Relaxed crystal structures

LaSb2 (Cmcm), relaxed in r2SCAN:
{"group": "Cmcm", "cell": {"a": 4.525, "b": 17.956, "c": 4.44}, "sites": [["La", "4c", 0, 0.1072, 0.25], ["Sb", "4c", 0, 0.4385, 0.25], ["Sb", "4c", 0, 0.75, 0.25]]}

LaBiSb (Cmcm), relaxed in r2SCAN:
{"group": "Cmcm", "cell": {"a": 4.59, "b": 18.009, "c": 4.545}, "sites": [["La", "4c", 0, 0.102, 0.25], ["Sb", "4c", 0, 0.4375, 0.25], ["Bi", "4c", 0, 0.7507, 0.25]]}

LaTh2Sb3 (P-3m1), relaxed in r2SCAN:
{"group": "P-3m1", "cell": {"a": 4.544, "c": 11.156}, "sites": [["La", "1a", 0, 0, 0], ["Th", "2d", "2/3", "1/3", 0.3371], ["Sb", "2d", "1/3", "2/3", 0.1727], ["Sb", "1b", 0, 0, 0.5]]}

LaTh2BiSb2 (P-3m1), relaxed in r2SCAN:
{"group": "P-3m1", "cell": {"a": 4.568, "c": 11.233}, "sites": [["La", "1a", 0, 0, 0], ["Th", "2d", "2/3", "1/3", 0.3287], ["Sb", "2d", "1/3", "2/3", 0.1707], ["Bi", "1b", 0, 0, 0.5]]}

AcTh2BiSb2 (P-3m1), relaxed in r2SCAN:
{"group": "P-3m1", "cell": {"a": 4.617, "c": 11.388}, "sites": [["Ac", "1a", 0, 0, 0], ["Th", "2d", "2/3", "1/3", 0.3343], ["Sb", "2d", "1/3", "2/3", 0.1798], ["Bi", "1b", 0, 0, 0.5]]}

Th3PbSb2 (P-3m1), relaxed in PBEsol:
{"group": "P-3m1", "cell": {"a": 4.485, "c": 10.926}, "sites": [["Th", "1a", 0, 0, 0], ["Th", "2d", "2/3", "1/3", 0.3305], ["Sb", "2d", "1/3", "2/3", 0.1657], ["Pb", "1b", 0, 0, 0.5]]}
